Relaxed structures: Pmc21 AlGaN2(010) [wurtzite (10-10)] on 6H SiC(10-10)

3 cells of AlGaN2(010) on 1 of SiC(10-10), with [100] along [1-210]; the film is strained by −1.2% and −2.1% in the plane and +1.2% along its normal. The learned potential PET-MAD placed the film on the substrate, for up to three pairs of terminations. DFT then relaxed up to 6 Å on each side of the interface, with the rest of the substrate held and the rest of the film rigid, and the same atoms of each slab alone.

The interface (24 Al, 42 C, 24 Ga, 48 N and 42 Si atoms), relaxed in r2SCAN+rVV10:
180
Lattice="3.0743 0 0 0 15.0858 0 0 0 53.76" pbc="T T F"
Si 1.538 5.045 7.215
C 1.537 11.921 7.238
C 1.533 6.829 7.355
Si 1.532 10.199 7.484
Si 3.07 7.479 8.037
C 3.07 9.378 8.071
C 0.001 1.846 8.25
Si 3.073 0.132 8.375
Si 1.537 2.516 8.949
Si 1.536 12.536 8.947
C 1.538 4.379 9.018
C 1.537 14.413 8.977
Si 0.001 5.031 9.883
C 3.073 6.912 9.894
Si 3.073 10.065 9.91
C 3.074 11.944 9.888
Si 1.537 0.032 10.807
C 1.537 1.903 10.797
Si 1.535 7.527 10.765
C 1.536 9.428 10.768
Si 3.074 2.523 11.66
C 0.001 4.409 11.667
Si 3.074 12.567 11.658
C 3.074 14.45 11.657
Si 1.537 5.031 12.55
C 1.537 6.916 12.55
Si 1.537 10.062 12.55
C 1.537 11.948 12.55
Si 0 0.004 13.438
C 0 1.895 13.438
Si 0 7.547 13.438
C 0 9.438 13.438
Si 1.537 2.519 14.325
C 1.537 4.405 14.325
Si 1.537 12.574 14.325
C 1.537 14.459 14.325
Si 0 5.031 15.212
C 0 6.916 15.212
Si 0 10.062 15.212
C 0 11.948 15.212
Si 1.537 0.004 16.1
C 1.537 1.895 16.1
Si 1.537 7.547 16.1
C 1.537 9.438 16.1
Si 0 2.519 16.987
C 0 4.405 16.987
Si 0 12.574 16.987
C 0 14.459 16.987
Si 1.537 5.031 17.875
C 1.537 6.916 17.875
Si 1.537 10.062 17.875
C 1.537 11.948 17.875
Si 0 0.004 18.762
C 0 1.895 18.762
Si 0 7.547 18.762
C 0 9.438 18.762
Si 1.537 2.519 19.65
C 1.537 4.405 19.65
Si 1.537 12.574 19.65
C 1.537 14.459 19.65
Si 3.066 5.043 20.527
C 3.073 11.928 20.536
C 3.006 6.932 20.591
Si 3.028 10.038 20.584
Si 1.607 0.001 21.392
C 1.612 1.894 21.407
Si 1.444 7.548 21.533
C 1.472 9.437 21.523
C 0.083 14.425 22.248
Si 0.085 2.552 22.277
C 3.07 4.435 22.27
Si 0.044 12.545 22.297
Si 1.506 5.048 23.202
C 1.573 11.897 23.22
C 1.341 6.932 23.39
Si 1.421 10.018 23.35
Si 0.194 0.028 23.967
C 0.225 1.87 24.015
C 2.916 9.444 24.305
Si 2.818 7.545 24.356
C 1.688 4.305 24.813
Si 1.828 12.737 24.833
C 1.74 14.529 24.82
Si 1.791 2.521 24.868
N 2.493 7.119 26.162
Ga 2.461 10.046 26.232
Ga 2.198 5.136 26.424
N 2.074 12.033 26.417
Ga 1.966 0.099 26.641
N 1.975 2.043 26.585
Al 0.908 7.648 27.213
N 0.906 9.517 27.327
Al 0.529 12.638 27.406
Al 0.467 2.692 27.471
N 0.6 4.552 27.508
N 0.435 14.495 27.569
N 0.728 7.06 29.044
Al 0.732 10.117 29.129
N 0.612 11.994 29.141
N 0.553 1.985 29.203
Al 0.634 5.189 29.215
Al 0.538 0.106 29.279
Ga 2.102 2.659 30.148
N 2.164 4.603 30.121
Ga 2.249 7.663 30.087
N 2.26 9.593 30.08
Ga 2.147 12.653 30.121
N 2.082 14.597 30.144
Ga 2.171 0.114 31.953
N 2.171 2.059 31.978
Ga 2.171 5.143 31.953
N 2.171 7.087 31.978
Ga 2.171 10.171 31.953
N 2.171 12.116 31.978
Al 0.634 2.637 32.879
N 0.633 4.517 32.928
Al 0.634 7.665 32.879
N 0.633 9.545 32.928
Al 0.634 12.694 32.879
N 0.633 14.574 32.928
N 0.634 2.001 34.646
N 0.634 7.029 34.646
N 0.634 12.058 34.646
Al 0.633 0.121 34.695
Al 0.633 5.15 34.695
Al 0.633 10.179 34.695
Ga 2.171 2.627 35.621
N 2.17 4.572 35.597
Ga 2.171 7.656 35.621
N 2.17 9.601 35.597
Ga 2.171 12.685 35.621
N 2.17 14.629 35.597
Ga 2.171 0.114 37.454
N 2.171 2.059 37.478
Ga 2.171 5.143 37.454
N 2.171 7.087 37.478
Ga 2.171 10.171 37.454
N 2.171 12.116 37.478
Al 0.634 2.637 38.38
N 0.633 4.517 38.429
Al 0.634 7.665 38.38
N 0.633 9.545 38.429
Al 0.634 12.694 38.38
N 0.633 14.574 38.429
N 0.634 2.001 40.146
N 0.634 7.029 40.146
N 0.634 12.058 40.146
Al 0.633 0.121 40.196
Al 0.633 5.15 40.196
Al 0.633 10.179 40.196
Ga 2.171 2.627 41.121
N 2.17 4.572 41.097
Ga 2.171 7.656 41.121
N 2.17 9.601 41.097
Ga 2.171 12.685 41.121
N 2.17 14.629 41.097
Ga 2.169 0.101 42.963
N 2.17 2.052 42.973
Ga 2.169 5.13 42.963
N 2.17 7.08 42.973
Ga 2.169 10.159 42.963
N 2.17 12.109 42.973
Al 0.633 2.647 43.832
Al 0.633 7.676 43.832
Al 0.633 12.704 43.832
N 0.632 4.515 43.931
N 0.632 9.543 43.931
N 0.632 14.572 43.931
N 0.631 1.984 45.641
N 0.631 7.012 45.641
N 0.631 12.041 45.641
Al 0.633 0.115 45.769
Al 0.633 5.143 45.769
Al 0.633 10.172 45.769
Ga 2.169 2.808 46.343
Ga 2.169 7.837 46.343
Ga 2.169 12.865 46.343
N 2.17 4.593 46.578
N 2.17 9.622 46.578
N 2.17 14.65 46.578

The strained slab of Pmc21 AlGaN2(010) [wurtzite (10-10)] alone (24 Al, 24 Ga and 48 N atoms), relaxed in r2SCAN+rVV10:
96
Lattice="3.0743 0 0 0 15.0858 0 0 0 33.6" pbc="T T F"
N 2.193 2.041 6.758
N 2.193 7.069 6.758
N 2.193 12.098 6.758
Ga 2.193 0.256 6.979
Ga 2.193 5.284 6.979
Ga 2.193 10.313 6.979
Al 0.656 2.595 7.563
Al 0.656 7.623 7.563
Al 0.656 12.652 7.564
N 0.656 4.466 7.693
N 0.656 9.495 7.693
N 0.656 14.523 7.693
N 0.656 1.975 9.41
N 0.656 7.003 9.41
N 0.656 12.032 9.41
Al 0.656 0.107 9.5
Al 0.656 5.136 9.499
Al 0.656 10.164 9.5
Ga 2.193 2.598 10.371
N 2.193 4.546 10.366
Ga 2.193 7.627 10.371
N 2.193 9.575 10.366
Ga 2.193 12.655 10.371
N 2.193 14.604 10.367
Ga 2.193 0.096 12.216
N 2.193 2.041 12.24
Ga 2.193 5.125 12.216
N 2.193 7.069 12.24
Ga 2.193 10.153 12.216
N 2.193 12.098 12.24
Al 0.656 2.619 13.142
Al 0.656 7.648 13.142
Al 0.656 12.676 13.142
N 0.655 4.499 13.19
N 0.655 9.527 13.19
N 0.655 14.556 13.19
N 0.656 1.983 14.908
N 0.656 7.011 14.908
N 0.656 12.04 14.908
Al 0.655 0.104 14.957
Al 0.655 5.132 14.957
Al 0.655 10.161 14.957
Ga 2.193 2.61 15.883
N 2.192 4.554 15.859
Ga 2.193 7.638 15.883
N 2.192 9.583 15.859
Ga 2.193 12.667 15.883
N 2.192 14.611 15.859
Ga 2.193 0.096 17.716
N 2.193 2.041 17.741
Ga 2.193 5.125 17.716
N 2.193 7.069 17.741
Ga 2.193 10.153 17.716
N 2.193 12.098 17.741
Al 0.656 2.619 18.642
Al 0.656 7.648 18.642
Al 0.656 12.676 18.642
N 0.655 4.499 18.691
N 0.655 9.527 18.691
N 0.655 14.556 18.691
N 0.656 1.983 20.409
N 0.656 7.011 20.409
N 0.656 12.04 20.409
Al 0.655 0.104 20.458
Al 0.655 5.132 20.458
Al 0.655 10.161 20.458
Ga 2.193 2.61 21.384
N 2.192 4.554 21.36
Ga 2.193 7.638 21.384
N 2.192 9.583 21.36
Ga 2.193 12.667 21.384
N 2.192 14.611 21.36
Ga 2.192 0.084 23.225
N 2.192 2.034 23.235
Ga 2.192 5.112 23.225
N 2.192 7.062 23.235
Ga 2.192 10.141 23.225
N 2.192 12.091 23.235
Al 0.655 2.629 24.094
Al 0.655 7.658 24.094
Al 0.655 12.687 24.094
N 0.655 4.497 24.193
N 0.655 9.525 24.193
N 0.655 14.554 24.193
N 0.654 1.966 25.903
N 0.654 6.995 25.903
N 0.654 12.023 25.903
Al 0.656 0.097 26.031
Al 0.656 5.125 26.031
Al 0.656 10.154 26.031
Ga 2.191 2.79 26.605
Ga 2.191 7.819 26.605
Ga 2.191 12.848 26.605
N 2.192 4.575 26.84
N 2.192 9.604 26.84
N 2.192 14.633 26.84

The interface (24 Al, 42 C, 24 Ga, 48 N and 42 Si atoms), relaxed in r2SCAN+rVV10:
180
Lattice="3.0743 0 0 0 15.0858 0 0 0 53.76" pbc="T T F"
C 1.539 1.813 7.124
Si 1.536 0.103 7.195
Si 0 2.552 7.767
C 0.001 14.342 7.778
Si 3.072 12.49 7.875
C 3.072 4.348 8
Si 1.535 5.103 8.614
C 1.536 11.892 8.746
C 1.534 6.904 8.868
Si 1.535 10.034 8.887
C 0.001 1.878 9.648
Si 3.071 7.5 9.585
Si 0.001 0.03 9.66
C 3.072 9.418 9.659
Si 1.538 2.534 10.505
C 1.538 4.403 10.529
Si 1.536 12.566 10.545
C 1.538 14.433 10.501
Si 0 5.029 11.388
C 3.074 6.921 11.433
C 3.074 11.932 11.407
Si 3.073 10.047 11.453
Si 1.537 0.019 12.304
C 1.537 1.891 12.3
Si 1.536 7.52 12.293
C 1.536 9.431 12.302
Si 0 2.519 13.186
C 0 4.405 13.186
Si 0 12.574 13.186
C 0 14.459 13.186
Si 1.537 5.031 14.073
C 1.537 6.916 14.073
Si 1.537 10.062 14.073
C 1.537 11.948 14.073
Si 0 0.004 14.961
C 0 1.895 14.961
Si 0 7.547 14.961
C 0 9.438 14.961
Si 1.537 2.519 15.848
C 1.537 4.405 15.848
Si 1.537 12.574 15.848
C 1.537 14.459 15.848
Si 0 5.031 16.736
C 0 6.916 16.736
Si 0 10.062 16.736
C 0 11.948 16.736
Si 1.537 0.004 17.623
C 1.537 1.895 17.623
Si 1.537 7.547 17.623
C 1.537 9.438 17.623
Si 0 2.519 18.511
C 0 4.405 18.511
Si 0 12.574 18.511
C 0 14.459 18.511
Si 1.537 5.031 19.398
C 1.537 6.916 19.398
Si 1.537 10.062 19.398
C 1.537 11.948 19.398
Si 3.068 7.546 20.226
C 3.073 9.437 20.213
C 3.055 1.88 20.349
Si 3.067 15.081 20.347
C 1.547 4.363 21.155
Si 1.576 12.594 21.221
Si 1.512 2.484 21.272
C 1.529 14.47 21.277
C 3.042 6.871 21.942
Si 0.002 10.086 21.944
Si 0.015 4.979 22.006
C 0.06 11.967 22.13
Si 1.495 7.541 22.744
C 1.53 9.428 22.71
Si 1.499 15.054 23.14
C 1.462 1.853 23.165
C 0.05 4.329 23.763
Si 0.13 12.571 23.983
Si 2.976 2.489 24.078
C 3.031 14.434 24.059
C 1.435 6.893 24.452
Si 1.531 9.981 24.452
Si 1.605 5.049 24.551
C 1.747 11.842 24.845
C 3.053 9.322 25.172
Si 2.954 7.524 25.258
Ga 2.706 0.01 26.039
N 2.738 2.056 25.971
N 2.258 11.958 26.401
Ga 2.446 5.035 26.747
N 2.749 7.002 26.918
Ga 2.704 10.068 26.893
Al 1.124 2.528 27.158
N 1.103 14.555 27.224
Al 0.812 12.684 27.285
N 0.91 4.327 27.675
Al 1.199 7.59 27.764
N 1.175 9.439 27.818
N 1.095 1.889 29.023
Al 1.073 0.035 29.098
N 0.963 12.072 29.145
Al 1.023 4.997 29.394
N 1.107 6.88 29.44
Al 1.08 10.204 29.437
Ga 2.619 2.491 30.111
N 2.6 14.61 30.108
Ga 2.529 12.689 30.188
N 2.565 4.425 30.257
Ga 2.64 7.613 30.29
N 2.621 9.574 30.268
Ga 2.593 0.058 32.053
N 2.593 2.003 32.078
Ga 2.593 5.087 32.053
N 2.593 7.031 32.078
Ga 2.593 10.115 32.053
N 2.593 12.06 32.078
Al 1.057 2.581 32.98
N 1.056 4.461 33.028
Al 1.057 7.61 32.98
N 1.056 9.489 33.028
Al 1.057 12.638 32.98
N 1.056 14.518 33.028
N 1.057 1.945 34.746
N 1.057 6.973 34.746
N 1.057 12.002 34.746
Al 1.056 0.066 34.795
Al 1.056 5.094 34.795
Al 1.056 10.123 34.795
Ga 2.594 2.572 35.721
N 2.593 4.516 35.697
Ga 2.594 7.6 35.721
N 2.593 9.545 35.697
Ga 2.594 12.629 35.721
N 2.593 14.573 35.697
Ga 2.593 0.058 37.554
N 2.593 2.003 37.578
Ga 2.593 5.087 37.554
N 2.593 7.031 37.578
Ga 2.593 10.115 37.554
N 2.593 12.06 37.578
Al 1.057 2.581 38.48
N 1.056 4.461 38.529
Al 1.057 7.61 38.48
N 1.056 9.489 38.529
Al 1.057 12.638 38.48
N 1.056 14.518 38.529
N 1.057 1.945 40.247
N 1.057 6.973 40.247
N 1.057 12.002 40.247
Al 1.056 0.066 40.296
Al 1.056 5.094 40.296
Al 1.056 10.123 40.296
Ga 2.594 2.572 41.222
N 2.593 4.516 41.198
Ga 2.594 7.6 41.222
N 2.593 9.545 41.198
Ga 2.594 12.629 41.222
N 2.593 14.573 41.198
Ga 2.592 0.045 43.063
N 2.592 1.996 43.074
Ga 2.592 5.074 43.063
N 2.592 7.024 43.074
Ga 2.592 10.103 43.063
N 2.592 12.053 43.074
Al 1.055 2.591 43.932
Al 1.055 7.62 43.932
Al 1.055 12.649 43.932
N 1.055 4.459 44.031
N 1.055 9.488 44.031
N 1.055 14.516 44.031
N 1.054 1.928 45.741
N 1.054 6.956 45.741
N 1.054 11.985 45.741
Al 1.056 0.059 45.869
Al 1.056 5.087 45.869
Al 1.056 10.116 45.869
Ga 2.592 2.752 46.444
Ga 2.592 7.781 46.444
Ga 2.592 12.809 46.444
N 2.592 4.537 46.678
N 2.592 9.566 46.678
N 2.592 14.595 46.678
